Relaxed crystal structures

ScIrO4 (P21/c), relaxed in r2SCANh:
{"group": "P2_1/c", "cell": {"a": 7.34, "b": 5.134, "c": 7.178, "beta": 100.08}, "sites": [["Sc", "4e", 0.159, 0.2389, 0.3593], ["Ir", "4e", 0.3327, 0.7438, 0.1941], ["O", "4e", 0.0975, 0.5659, 0.1902], ["O", "4e", 0.2001, 0.0561, 0.1038], ["O", "4e", 0.3231, 0.598, 0.94], ["O", "4e", 0.4349, 0.0946, 0.8077]]}
